Relaxed structures: Fd-3m Pd13Te3(111) on P63/mmc Zn(0001)

1 cell of Pd13Te3(111) on 12 of Zn(0001), with [1-10] along [1-100]; the film is strained by +1.0% and +1.0% in the plane and −0.5% along its normal. The learned potential PET-MAD placed the film on the substrate, for up to three pairs of terminations. DFT then relaxed up to 6 Å on each side of the interface, with the rest of the substrate held and the rest of the film rigid, and the same atoms of each slab alone.

The interface (52 Pd, 12 Te and 60 Zn atoms), relaxed in r2SCAN+rVV10:
124
Lattice="0 9.1028 0 -7.8833 -4.5514 0 0 0 38.4" pbc="T T F"
Zn -6.577 -3.793 6.861
Zn -5.263 -1.517 6.861
Zn -2.636 -1.517 6.861
Zn -6.577 0.759 6.861
Zn -3.949 0.759 6.861
Zn -1.322 0.759 6.861
Zn -5.263 3.034 6.861
Zn -2.636 3.034 6.861
Zn -0.008 3.034 6.861
Zn -3.949 5.31 6.861
Zn -1.322 5.31 6.861
Zn -0.008 7.586 6.861
Zn -5.26 -3.035 9.238
Zn -6.574 -0.759 9.238
Zn -3.947 -0.759 9.238
Zn -1.319 -0.759 9.238
Zn -5.26 1.516 9.238
Zn -2.633 1.516 9.238
Zn -0.005 1.516 9.238
Zn -6.574 3.792 9.238
Zn -3.947 3.792 9.238
Zn -1.319 3.792 9.238
Zn -2.633 6.068 9.238
Zn -0.005 6.068 9.238
Zn -6.569 -3.793 11.535
Zn -5.255 -1.517 11.535
Zn -2.628 -1.517 11.535
Zn -6.569 0.759 11.535
Zn -3.942 0.759 11.535
Zn -1.314 0.759 11.535
Zn -5.255 3.034 11.535
Zn -2.628 3.034 11.535
Zn 0 3.034 11.535
Zn -3.942 5.31 11.535
Zn -1.314 5.31 11.535
Zn 0 7.586 11.535
Zn -3.884 -0.734 13.702
Zn -2.548 1.508 13.746
Zn -3.936 3.784 13.712
Zn -0.045 6.051 13.669
Zn -0.016 1.621 13.752
Zn -2.631 6.035 13.754
Zn -6.549 -0.777 13.863
Zn -6.539 3.739 13.861
Zn -5.282 6.051 14.039
Zn -5.142 1.515 14.127
Zn -1.294 8.346 14.066
Zn -1.202 3.742 14.983
Zn -6.878 0.818 15.832
Zn -7.557 -4.22 15.89
Zn -3.325 2.469 15.884
Zn -4.692 -1.454 16.023
Zn -3.597 5.086 15.983
Zn -1.426 6.263 15.989
Zn -2.342 0.099 16.444
Zn -5.802 3.127 16.492
Zn -7.114 -1.654 16.619
Pd -4.774 0.816 17.195
Zn -1.468 2.784 17.558
Zn -5.328 5.567 17.636
Zn -0.541 7.719 17.688
Pd -3.125 7.216 17.913
Pd -7.836 0.601 18.069
Pd -3.821 3.503 18.132
Pd -7.708 -3.605 18.328
Pd -5.879 -1.326 18.848
Pd -2.554 0.877 18.949
Pd -6.339 2.966 19.043
Te -2.249 5.216 19.416
Te -4.99 0.902 19.988
Pd -0.755 3.083 19.984
Pd -4.938 5.387 20.109
Pd -1.094 7.772 20.108
Te -7.507 -3.713 20.99
Pd -3.716 -1.251 20.953
Pd -7.474 0.921 20.997
Pd -3.573 3.033 20.965
Pd -6.34 -1.55 21.728
Pd -2.058 0.895 21.742
Pd -6.265 3.321 21.782
Pd -2.309 5.543 21.842
Pd -4.894 0.903 22.701
Pd -1.034 3.297 22.846
Pd -4.817 5.475 22.907
Pd -0.98 7.679 22.904
Pd -7.531 -3.63 23.668
Te -3.59 -1.352 23.669
Te -7.532 0.922 23.668
Te -3.59 3.198 23.668
Pd -6.149 -1.234 24.486
Pd -2.413 0.924 24.485
Pd -6.149 3.077 24.486
Pd -2.276 5.474 24.575
Pd -0.842 3.005 25.583
Pd -5.132 5.465 25.584
Pd -0.856 7.951 25.584
Pd -4.903 0.922 25.726
Pd -3.522 -1.475 26.318
Pd -7.671 0.924 26.318
Pd -3.519 3.318 26.318
Te -7.531 -3.629 26.405
Pd -6.223 -1.369 27.331
Pd -2.256 0.927 27.332
Pd -6.226 3.216 27.333
Te -2.273 5.47 27.325
Te -4.9 0.923 28.213
Pd -1.014 3.301 28.358
Pd -4.782 5.471 28.356
Pd -1.02 7.65 28.356
Pd -7.525 -3.63 29.016
Pd -3.698 -1.165 28.965
Pd -7.309 0.927 28.965
Pd -3.689 3.008 28.969
Pd -2.271 5.476 30.09
Pd -6.251 -1.412 30.219
Pd -2.197 0.922 30.223
Pd -6.245 3.266 30.223
Pd -4.897 0.926 30.82
Te -0.937 3.164 30.968
Te -4.933 5.482 30.966
Te -0.933 7.781 30.964
Pd -3.54 -1.411 31.547
Pd -7.602 0.923 31.55
Pd -3.546 3.273 31.551

The strained slab of Fd-3m Pd13Te3(111) alone (52 Pd and 12 Te atoms), relaxed in r2SCAN+rVV10:
64
Lattice="0 9.1028 0 -7.8833 -4.5514 0 0 0 28" pbc="T T F"
Pd -4.913 0.873 7.063
Pd -3.533 -1.504 7.842
Pd -7.662 0.879 7.842
Pd -3.536 3.257 7.823
Pd -7.538 -3.675 7.979
Te -2.285 5.425 8.369
Pd -6.146 -1.264 8.56
Pd -2.429 0.887 8.559
Pd -6.141 3.031 8.56
Pd -0.97 3.166 9.353
Pd -4.898 5.434 9.353
Pd -0.965 7.711 9.351
Te -4.906 0.883 9.528
Te -7.524 -3.65 10.429
Pd -3.637 -1.292 10.525
Pd -7.425 0.895 10.525
Pd -3.649 3.063 10.512
Pd -2.281 5.431 10.925
Pd -2.042 0.883 11.243
Pd -6.339 3.365 11.244
Pd -6.328 -1.58 11.253
Pd -4.908 0.88 12.25
Pd -1.052 3.3 12.271
Pd -4.74 5.43 12.272
Pd -1.046 7.57 12.256
Pd -7.536 -3.673 13.121
Te -3.595 -1.396 13.121
Te -7.537 0.879 13.12
Te -3.595 3.155 13.12
Pd -6.153 -1.278 13.938
Pd -2.418 0.88 13.937
Pd -6.154 3.033 13.938
Pd -2.281 5.431 14.027
Pd -0.847 2.962 15.035
Pd -5.136 5.422 15.036
Pd -0.861 7.908 15.036
Pd -4.908 0.879 15.178
Pd -3.527 -1.518 15.77
Pd -7.675 0.881 15.77
Pd -3.524 3.275 15.77
Te -7.536 -3.673 15.857
Pd -6.228 -1.412 16.784
Pd -2.261 0.884 16.785
Pd -6.23 3.173 16.785
Te -2.278 5.427 16.777
Te -4.905 0.88 17.665
Pd -1.019 3.258 17.81
Pd -4.786 5.428 17.808
Pd -1.025 7.606 17.808
Pd -3.702 -1.208 18.417
Pd -7.314 0.884 18.417
Pd -3.694 2.965 18.421
Pd -7.53 -3.674 18.468
Pd -2.276 5.433 19.542
Pd -6.256 -1.455 19.671
Pd -2.202 0.878 19.675
Pd -6.25 3.223 19.675
Pd -4.902 0.883 20.272
Te -0.942 3.12 20.42
Te -4.938 5.439 20.419
Te -0.938 7.737 20.416
Pd -3.545 -1.454 20.999
Pd -7.607 0.88 21.003
Pd -3.551 3.23 21.004

The interface (52 Pd, 12 Te and 60 Zn atoms), relaxed in r2SCAN+rVV10:
124
Lattice="0 9.1028 0 -7.8833 -4.5514 0 0 0 38.4" pbc="T T F"
Zn -6.577 -3.793 6.928
Zn -5.263 -1.517 6.928
Zn -2.636 -1.517 6.928
Zn -6.577 0.759 6.928
Zn -3.949 0.759 6.928
Zn -1.322 0.759 6.928
Zn -5.263 3.034 6.928
Zn -2.636 3.034 6.928
Zn -0.008 3.034 6.928
Zn -3.949 5.31 6.928
Zn -1.322 5.31 6.928
Zn -0.008 7.586 6.928
Zn -5.26 -3.035 9.306
Zn -6.574 -0.759 9.306
Zn -3.947 -0.759 9.306
Zn -1.319 -0.759 9.306
Zn -5.26 1.516 9.306
Zn -2.633 1.516 9.306
Zn -0.005 1.516 9.306
Zn -6.574 3.792 9.306
Zn -3.947 3.792 9.306
Zn -1.319 3.792 9.306
Zn -2.633 6.068 9.306
Zn -0.005 6.068 9.306
Zn -6.569 -3.793 11.602
Zn -5.255 -1.517 11.602
Zn -2.628 -1.517 11.602
Zn -6.569 0.759 11.602
Zn -3.942 0.759 11.602
Zn -1.314 0.759 11.602
Zn -5.255 3.034 11.602
Zn -2.628 3.034 11.602
Zn 0 3.034 11.602
Zn -3.942 5.31 11.602
Zn -1.314 5.31 11.602
Zn 0 7.586 11.602
Zn -7.855 -3 13.733
Zn -3.93 -0.793 13.785
Zn -6.581 3.844 13.823
Zn -3.916 3.811 13.786
Zn -0.008 6.055 13.836
Zn -1.337 8.3 13.834
Zn -6.631 -0.727 13.895
Zn -2.693 1.542 13.936
Zn -2.645 6.091 13.946
Zn -5.26 1.509 14.314
Zn -1.4 3.767 14.393
Zn -5.14 6.048 14.693
Zn -1.207 0.7 15.82
Zn -5.155 -0.724 16.018
Zn -7.861 3.003 16.039
Zn -5.345 3.697 15.957
Zn -7.188 -2.188 16.113
Zn -0.086 4.907 16.27
Zn -2.804 5.128 16.419
Zn -3.549 1.289 16.567
Zn -1.574 2.932 17.162
Zn -5.841 1.368 17.45
Zn -5.152 6.071 17.458
Zn -1.995 -0.982 17.564
Pd -4.055 3.509 17.997
Pd -0.046 0.884 18.078
Pd -4.316 -0.648 18.338
Pd -0.269 6.403 18.305
Pd -7.111 -0.888 18.462
Pd -2.976 5.991 18.846
Pd -2.62 1.449 19.03
Te -6.388 3.734 19.325
Pd -5.652 -2.898 19.948
Te -1.587 3.867 19.918
Pd -5.559 1.319 19.974
Pd -1.626 -0.887 20.087
Pd -0.422 1.614 20.93
Pd -4.16 3.751 20.91
Te -4.21 -0.822 20.983
Pd -0.323 5.939 21.008
Pd -6.699 -0.793 21.624
Pd -3.082 1.324 21.728
Pd -7.013 3.813 21.718
Pd -3.035 6.155 21.671
Pd -1.705 3.741 22.651
Pd -5.656 -3.146 22.804
Pd -5.692 1.614 22.801
Pd -1.598 -0.786 22.867
Pd -4.319 -0.778 23.613
Te -0.378 1.5 23.614
Te -4.32 3.774 23.613
Te -0.378 6.05 23.613
Pd -7.085 -0.776 24.43
Pd -2.937 1.618 24.431
Pd -2.937 5.928 24.431
Pd -6.947 3.775 24.52
Pd -5.528 -2.851 25.529
Pd -1.92 -0.786 25.529
Pd -5.513 1.305 25.529
Pd -1.691 3.774 25.671
Te -4.319 -0.777 26.35
Pd -0.31 1.377 26.263
Pd -4.459 3.776 26.263
Pd -0.307 6.17 26.263
Pd -6.932 -0.774 27.281
Pd -3.009 1.488 27.279
Te -6.945 3.772 27.284
Pd -3.01 6.062 27.28
Te -1.682 3.772 28.161
Pd -5.685 -3.15 28.368
Pd -1.578 -0.779 28.367
Pd -5.682 1.598 28.367
Pd -4.316 -0.778 28.849
Pd -0.484 1.686 28.91
Pd -4.088 3.777 28.908
Pd -0.48 5.858 28.913
Pd -6.944 3.775 30.008
Pd -6.856 -0.78 30.194
Pd -3.044 1.425 30.19
Pd -3.041 6.128 30.191
Pd -1.685 3.776 30.761
Te -5.623 -3.058 31.022
Te -1.682 -0.772 31.022
Te -5.627 1.497 31.019
Pd -4.312 -0.777 31.499
Pd -0.345 1.465 31.499
Pd -4.357 3.771 31.498
Pd -0.347 6.094 31.502

The strained slab of Fd-3m Pd13Te3(111) alone (52 Pd and 12 Te atoms), relaxed in r2SCAN+rVV10:
64
Lattice="0 9.1028 0 -7.8833 -4.5514 0 0 0 26.88" pbc="T T F"
Pd -0.281 1.365 6.9
Pd -4.444 3.769 6.9
Pd -0.276 6.18 6.891
Pd -4.296 -0.782 6.989
Te -6.922 3.773 7.433
Pd -7.043 -0.781 7.54
Pd -2.917 1.608 7.55
Pd -2.921 5.941 7.54
Te -1.664 3.775 8.179
Pd -5.6 -3.041 8.379
Pd -1.665 -0.775 8.366
Pd -5.605 1.499 8.366
Te -4.279 -0.756 9.446
Pd -0.398 1.61 9.535
Pd -4.172 3.789 9.534
Pd -0.409 5.948 9.528
Pd -6.916 3.78 9.965
Pd -6.69 -0.767 10.222
Pd -3.08 1.322 10.237
Pd -3.084 6.254 10.222
Pd -1.658 3.786 11.04
Pd -5.674 -3.171 11.257
Pd -1.5 -0.774 11.268
Pd -5.686 1.641 11.268
Pd -4.287 -0.771 12.101
Te -0.346 1.506 12.102
Te -4.288 3.781 12.101
Te -0.346 6.057 12.101
Pd -7.053 -0.769 12.918
Pd -2.905 1.625 12.919
Pd -2.905 5.935 12.918
Pd -6.915 3.781 13.008
Pd -5.496 -2.844 14.016
Pd -1.888 -0.779 14.016
Pd -5.481 1.312 14.016
Pd -1.659 3.781 14.158
Te -4.287 -0.771 14.838
Pd -0.278 1.384 14.751
Pd -4.426 3.783 14.751
Pd -0.275 6.177 14.75
Pd -6.9 -0.767 15.768
Pd -2.977 1.495 15.767
Te -6.913 3.779 15.771
Pd -2.977 6.069 15.768
Te -1.65 3.779 16.648
Pd -5.653 -3.143 16.856
Pd -1.546 -0.772 16.855
Pd -5.65 1.605 16.854
Pd -4.284 -0.771 17.336
Pd -0.452 1.693 17.398
Pd -4.056 3.784 17.396
Pd -0.448 5.865 17.4
Pd -6.912 3.782 18.496
Pd -6.824 -0.773 18.682
Pd -3.012 1.432 18.678
Pd -3.008 6.135 18.678
Pd -1.653 3.783 19.248
Te -5.591 -3.051 19.509
Te -1.65 -0.765 19.509
Te -5.595 1.504 19.507
Pd -4.28 -0.771 19.986
Pd -0.313 1.472 19.987
Pd -4.325 3.777 19.986
Pd -0.315 6.101 19.99

The interface (52 Pd, 12 Te and 60 Zn atoms), relaxed in r2SCAN+rVV10:
124
Lattice="0 9.1028 0 -7.8833 -4.5514 0 0 0 38.4" pbc="T T F"
Zn -6.577 -3.793 6.833
Zn -5.263 -1.517 6.833
Zn -2.636 -1.517 6.833
Zn -6.577 0.759 6.833
Zn -3.949 0.759 6.833
Zn -1.322 0.759 6.833
Zn -5.263 3.034 6.833
Zn -2.636 3.034 6.833
Zn -0.008 3.034 6.833
Zn -3.949 5.31 6.833
Zn -1.322 5.31 6.833
Zn -0.008 7.586 6.833
Zn -5.26 -3.035 9.211
Zn -6.574 -0.759 9.211
Zn -3.947 -0.759 9.211
Zn -1.319 -0.759 9.211
Zn -5.26 1.516 9.211
Zn -2.633 1.516 9.211
Zn -0.005 1.516 9.211
Zn -6.574 3.792 9.211
Zn -3.947 3.792 9.211
Zn -1.319 3.792 9.211
Zn -2.633 6.068 9.211
Zn -0.005 6.068 9.211
Zn -6.569 -3.793 11.507
Zn -5.255 -1.517 11.507
Zn -2.628 -1.517 11.507
Zn -6.569 0.759 11.507
Zn -3.942 0.759 11.507
Zn -1.314 0.759 11.507
Zn -5.255 3.034 11.507
Zn -2.628 3.034 11.507
Zn 0 3.034 11.507
Zn -3.942 5.31 11.507
Zn -1.314 5.31 11.507
Zn 0 7.586 11.507
Zn -6.606 -0.762 13.743
Zn -6.575 3.79 13.719
Zn -2.617 6.044 13.739
Zn -5.294 -3.008 13.8
Zn -5.213 1.548 13.815
Zn -2.616 1.557 13.751
Zn -0.03 1.564 13.841
Zn -3.893 3.81 13.839
Zn -1.318 8.294 13.809
Zn -3.935 -0.752 13.854
Zn -1.321 3.796 13.86
Zn -0.036 6.013 13.853
Zn -6.526 0.739 15.924
Zn -1.337 0.727 15.934
Zn -3.941 5.348 15.923
Zn -6.601 -3.782 16.021
Zn -7.852 2.98 16.035
Zn -5.205 3.06 16.035
Zn -5.257 -1.572 16.127
Zn -3.982 0.771 16.139
Zn -2.583 7.608 16.14
Zn -0.22 2.379 17.397
Zn -3.066 3.561 17.39
Zn -0.63 5.436 17.391
Pd -6.376 -0.507 18.136
Pd -2.489 1.244 18.135
Pd -2.942 6.083 18.139
Pd -6.563 3.812 18.156
Te -5.469 -2.922 19.215
Te -5.043 1.653 19.233
Pd -1.308 3.793 19.163
Te -1.295 8.089 19.233
Pd -0.116 1.299 19.843
Pd -7.632 1.507 19.831
Pd -4.064 3.998 19.845
Pd -3.923 -0.745 19.979
Pd -6.766 -0.918 20.922
Pd -2.645 1.791 20.937
Pd -2.38 5.969 20.932
Pd -6.58 3.767 21.122
Pd -1.465 -0.606 21.787
Pd -5.283 1.306 21.787
Te -1.297 3.802 21.843
Pd -5.059 6.123 21.768
Pd -7.806 -2.997 22.725
Te -3.931 -0.767 22.735
Pd -3.93 3.742 22.721
Pd -0.034 6.11 22.706
Pd -6.406 -0.738 23.743
Pd -2.673 1.421 23.744
Te -6.543 3.816 23.659
Pd -2.67 6.214 23.743
Pd -1.289 3.815 24.338
Pd -5.352 1.733 24.479
Pd -5.335 5.89 24.479
Pd -1.06 8.376 24.478
Pd -3.917 -0.735 25.485
Pd -0.043 1.66 25.575
Pd -3.779 3.816 25.575
Pd -0.045 5.973 25.576
Te -6.545 -0.735 26.393
Te -2.603 1.541 26.393
Pd -6.544 3.816 26.393
Te -2.603 6.093 26.394
Pd -5.15 -2.872 27.212
Pd -1.449 -0.734 27.212
Pd -5.15 1.401 27.212
Pd -1.287 3.819 27.398
Pd -7.733 -3.223 28.249
Pd -7.736 1.751 28.25
Pd -4.157 3.815 28.25
Pd -3.915 -0.736 28.529
Pd -6.681 -0.735 28.959
Pd -2.532 1.659 28.958
Pd -2.531 5.973 28.959
Te -6.542 3.813 29.13
Pd -5.226 -3.014 30.113
Pd -1.279 -0.733 30.114
Pd -5.226 1.544 30.114
Te -1.284 3.813 30.308
Pd -0.023 1.641 30.936
Pd -3.793 3.816 30.936
Pd -0.026 5.988 30.935
Te -3.908 -0.737 31.063
Pd -6.396 -0.733 31.578
Pd -2.663 1.418 31.578
Pd -6.533 3.816 31.607
Pd -2.664 6.211 31.579

The strained slab of Fd-3m Pd13Te3(111) alone (52 Pd and 12 Te atoms), relaxed in r2SCAN+rVV10:
64
Lattice="0 9.1028 0 -7.8833 -4.5514 0 0 0 26.88" pbc="T T F"
Pd -6.521 -0.784 6.903
Pd -2.637 1.48 6.884
Pd -6.572 3.77 6.902
Pd -2.661 6.088 6.904
Te -5.243 1.511 7.363
Te -5.26 6.045 7.358
Te -1.31 8.34 7.363
Pd -1.306 3.788 7.609
Pd -7.828 -3.108 8.205
Pd -7.838 1.574 8.196
Pd -4.017 3.796 8.205
Pd -3.933 -0.763 8.34
Pd -6.79 -0.767 9.507
Pd -2.513 1.699 9.487
Pd -2.505 5.865 9.507
Pd -6.573 3.766 9.558
Pd -5.198 -2.958 9.997
Pd -1.418 -0.77 10.015
Pd -5.198 1.41 10.015
Te -1.315 3.772 10.218
Pd -7.854 -3.075 11.099
Te -3.933 -0.764 11.086
Pd -7.862 1.534 11.09
Pd -3.972 3.787 11.099
Te -6.557 3.792 12.042
Pd -6.42 -0.762 12.126
Pd -2.687 1.397 12.127
Pd -2.684 6.189 12.127
Pd -1.302 3.791 12.721
Pd -5.366 1.709 12.862
Pd -5.349 5.866 12.862
Pd -1.074 8.352 12.862
Pd -3.931 -0.759 13.869
Pd -0.057 1.636 13.959
Pd -3.793 3.792 13.959
Pd -0.059 5.949 13.959
Te -6.558 -0.76 14.776
Te -2.616 1.517 14.776
Pd -6.558 3.792 14.776
Te -2.616 6.069 14.777
Pd -5.163 -2.896 15.595
Pd -1.462 -0.758 15.595
Pd -5.163 1.377 15.596
Pd -1.3 3.795 15.781
Pd -7.747 -3.247 16.633
Pd -7.749 1.727 16.633
Pd -4.17 3.791 16.634
Pd -3.928 -0.76 16.912
Pd -6.694 -0.759 17.342
Pd -2.545 1.635 17.341
Pd -2.544 5.949 17.342
Te -6.555 3.789 17.513
Pd -5.24 1.52 18.497
Pd -5.24 6.065 18.496
Pd -1.292 8.346 18.497
Te -1.298 3.789 18.691
Pd -0.036 1.617 19.319
Pd -3.807 3.792 19.32
Pd -0.04 5.964 19.318
Te -3.921 -0.761 19.446
Pd -6.409 -0.758 19.961
Pd -2.676 1.394 19.962
Pd -6.547 3.792 19.991
Pd -2.677 6.187 19.962
